Relaxed structures: C2/c MgGeO3(11-1) on Pmn21 Cu2MgSiSe4(010)

1 cell of MgGeO3(11-1) on 1 of Cu2MgSiSe4(010), with [1-10] along [001]; the film is strained by +2.7% and −0.9% in the plane and −0.6% along its normal. The learned potential PET-MAD placed the film on the substrate, for up to three pairs of terminations. DFT then relaxed up to 6 Å on each side of the interface, with the rest of the substrate held and the rest of the film rigid, and the same atoms of each slab alone.

The interface (16 Cu, 20 Ge, 28 Mg, 60 O, 32 Se and 8 Si atoms), relaxed in r2SCAN+rVV10:
164
Lattice="6.4949 0 0 0 7.916 0 0 0 60.48" pbc="T T F"
Se 0.754 1.826 6.71
Se 0.754 6.089 6.711
Cu 2.919 1.979 7.529
Cu 2.916 5.93 7.533
Se 4.203 7.913 7.678
Si 0.026 0 7.87
Mg 0.155 3.958 8.048
Se 4.016 3.956 8.155
Se 0.713 0.002 10.078
Mg 3.303 7.915 10.103
Si 3.295 3.958 10.328
Se 1.009 3.958 10.46
Cu 6.491 1.954 11.275
Cu 6.491 5.962 11.275
Se 4.105 2.12 11.412
Se 4.105 5.796 11.412
Se 0.858 1.838 13.546
Se 0.858 6.078 13.546
Cu 3.244 2.004 13.683
Cu 3.244 5.912 13.683
Se 4.258 0 14.534
Si 0.057 0 14.664
Mg 0.078 3.958 14.817
Se 3.992 3.958 14.872
Se 0.745 0 16.849
Mg 3.325 0 16.904
Si 3.304 3.958 17.057
Se 1.01 3.958 17.187
Cu 6.491 1.954 18.038
Cu 6.491 5.962 18.038
Se 4.105 2.12 18.175
Se 4.105 5.796 18.175
Se 0.858 1.838 20.309
Se 0.858 6.078 20.309
Cu 3.244 2.004 20.446
Cu 3.244 5.912 20.446
Se 4.258 0 21.297
Si 0.057 0 21.427
Mg 0.078 3.958 21.58
Se 3.992 3.958 21.635
Se 0.745 0 23.612
Mg 3.325 0 23.667
Si 3.304 3.958 23.82
Se 1.01 3.958 23.95
Cu 6.491 1.954 24.801
Cu 6.491 5.962 24.801
Se 4.105 2.12 24.938
Se 4.105 5.796 24.938
Se 0.873 1.848 27.06
Se 0.868 6.04 27.053
Cu 3.256 2.036 27.221
Cu 3.252 5.872 27.214
Se 4.292 7.909 27.96
Si 0.088 7.898 28.136
Mg 0.059 3.946 28.389
Se 3.962 3.959 28.477
Mg 3.421 0.146 30.316
Se 0.803 7.89 30.303
Si 3.236 4 30.669
Se 0.939 3.924 30.785
Cu 6.31 1.871 31.328
Cu 0 5.962 31.521
Se 4.088 5.912 31.677
Se 4.027 2.189 31.826
O 0.262 1.071 33.307
O 1.024 6.461 33.45
Mg 2.85 7.197 33.754
O 1.754 3.65 33.917
O 4.597 0.032 34.097
Ge 6.198 7.364 34.142
Ge 1.186 2.127 34.336
O 5.599 5.466 34.778
O 2.434 1.017 34.862
Mg 4.327 1.806 35.03
Mg 1.099 5.073 34.999
O 2.832 6.101 35.475
O 6.375 2.413 35.612
Ge 4.25 5.107 35.82
O 0.255 7.537 35.992
O 3.835 3.457 36.079
Mg 2.276 7.877 36.555
O 4.206 0.716 36.84
O 1.063 4.475 37.09
Ge 5.471 7.513 37.219
Ge 0.371 2.81 37.28
O 4.864 5.853 37.413
O 1.667 1.698 37.663
Mg 3.642 2.437 37.869
O 5.524 3.024 38.32
O 2.1 6.893 38.264
Ge 1.813 5.227 38.541
O 6.021 0.058 38.865
O 3.064 4.109 39.02
Mg 5.011 4.777 39.246
Mg 1.523 0.553 39.423
O 3.469 1.224 39.648
O 0.512 5.27 39.805
Ge 4.708 0.087 40.112
O 1.01 2.304 40.383
O 4.326 6.359 40.369
Mg 2.888 2.91 40.778
O 4.845 3.595 41.004
O 1.667 7.398 41.307
Ge 6.141 2.492 41.399
Ge 1.004 5.725 41.489
O 5.477 0.819 41.58
O 2.3 4.623 41.884
Mg 4.258 5.309 42.11
O 2.821 1.858 42.52
O 6.135 5.912 42.507
Ge 2.435 0.215 42.776
O 0.138 2.945 43.084
O 3.675 6.995 43.239
Mg 5.622 7.664 43.465
Mg 2.134 3.44 43.642
O 4.08 4.11 43.867
O 1.124 0.241 44.024
Ge 5.32 2.973 44.331
O 4.937 1.33 44.588
O 1.622 5.19 44.602
Mg 3.499 5.796 44.997
O 5.457 6.482 45.223
O 2.279 2.369 45.526
Ge 0.258 5.379 45.618
Ge 1.615 0.696 45.708
O 6.088 3.705 45.799
O 2.911 7.51 46.103
Mg 4.869 0.279 46.329
O 0.252 0.882 46.726
O 3.433 4.744 46.739
Ge 3.046 3.101 46.995
O 0.749 5.832 47.303
O 4.287 1.966 47.458
Mg 6.234 2.635 47.684
Mg 2.746 6.327 47.861
O 4.692 6.997 48.086
O 1.735 3.128 48.243
Ge 5.931 5.86 48.55
O 2.224 0.164 48.786
O 5.644 4.198 48.832
Mg 4.108 0.742 49.239
O 6.082 1.48 49.44
O 2.865 5.262 49.696
Ge 0.874 0.354 49.821
Ge 2.277 3.598 49.885
O 0.185 6.609 50.008
O 3.547 2.485 50.274
Mg 5.503 3.204 50.535
O 3.893 7.65 51.033
O 1.027 3.553 51.13
Ge 3.488 5.997 51.293
O 1.367 0.751 51.488
O 4.901 4.989 51.611
Mg 3.378 1.417 52.037
Mg 0.162 6.012 52.145
O 5.298 2.119 52.235
O 2.17 5.633 52.373
Ge 0.082 1.039 52.786
Ge 1.537 3.703 53.029
O 3.171 3.177 53.161
Mg 4.952 3.819 53.248
O 5.963 7.449 53.206
O 0.18 4.595 53.608
O 1.033 2.082 53.782

The strained slab of C2/c MgGeO3(11-1) alone (20 Ge, 20 Mg and 60 O atoms), relaxed in r2SCAN+rVV10:
100
Lattice="6.4949 0 0 0 7.916 0 0 0 33.6" pbc="T T F"
O 0.222 1.101 6.57
O 1.067 6.498 6.747
O 1.775 3.649 7.128
Mg 2.798 7.271 7.097
O 4.577 0.002 7.2
Ge 6.214 7.404 7.328
Ge 1.172 2.144 7.564
O 5.575 5.457 7.988
O 2.447 1.06 8.12
Mg 1.089 5.081 8.198
Mg 4.365 1.763 8.32
O 2.842 6.104 8.743
O 6.379 2.433 8.862
Ge 4.258 5.097 9.066
O 0.226 7.556 9.225
O 3.842 3.444 9.324
Mg 2.248 7.889 9.818
O 4.2 0.697 10.081
O 1.064 4.48 10.335
Ge 0.372 2.82 10.532
Ge 5.471 7.5 10.471
O 4.878 5.837 10.662
O 1.663 1.7 10.915
Mg 3.638 2.438 11.12
O 2.092 6.895 11.517
O 5.521 3.02 11.57
Ge 1.807 5.228 11.79
O 6.015 0.058 12.114
O 3.058 4.109 12.27
Mg 5.005 4.777 12.495
Mg 1.517 0.553 12.673
O 3.463 1.223 12.898
O 0.506 5.27 13.054
Ge 4.702 0.087 13.361
O 1.004 2.304 13.632
O 4.32 6.359 13.618
Mg 2.881 2.909 14.028
O 4.839 3.595 14.253
Ge 6.135 2.492 14.649
O 1.661 7.398 14.557
Ge 0.997 5.725 14.739
O 5.471 0.819 14.83
O 2.294 4.623 15.134
Mg 4.252 5.309 15.36
O 2.815 1.858 15.769
O 6.129 5.911 15.756
Ge 2.429 0.215 16.025
O 0.132 2.945 16.333
O 3.669 6.995 16.489
Mg 5.616 7.664 16.714
Mg 2.128 3.44 16.892
O 4.074 4.11 17.117
O 1.118 0.241 17.273
Ge 5.314 2.973 17.58
O 4.931 1.329 17.837
O 1.616 5.19 17.851
Mg 3.493 5.796 18.247
O 5.451 6.481 18.472
O 2.273 2.369 18.776
Ge 0.252 5.379 18.868
Ge 1.609 0.695 18.958
O 6.082 3.705 19.049
O 2.905 7.51 19.353
Mg 4.863 0.279 19.578
O 0.245 0.882 19.975
O 3.427 4.744 19.988
Ge 3.04 3.101 20.244
O 0.743 5.831 20.552
O 4.281 1.966 20.708
Mg 6.228 2.634 20.933
Mg 2.739 6.326 21.111
O 4.686 6.997 21.336
O 1.729 3.127 21.492
Ge 5.925 5.86 21.799
O 2.218 0.164 22.035
O 5.638 4.198 22.082
Mg 4.101 0.742 22.488
O 6.076 1.479 22.689
O 2.859 5.262 22.946
Ge 0.868 0.353 23.071
Ge 2.271 3.598 23.135
O 0.179 6.608 23.258
O 3.541 2.485 23.524
Mg 5.497 3.204 23.785
O 3.887 7.65 24.282
O 1.021 3.553 24.38
Ge 3.482 5.997 24.542
O 1.361 0.75 24.738
O 4.895 4.988 24.861
Mg 3.371 1.417 25.286
Mg 0.156 6.012 25.394
O 5.292 2.119 25.485
O 2.163 5.632 25.622
Ge 0.076 1.039 26.035
Ge 1.531 3.702 26.278
O 3.165 3.177 26.41
Mg 4.946 3.819 26.497
O 5.957 7.449 26.456
O 0.174 4.595 26.857
O 1.027 2.082 27.032
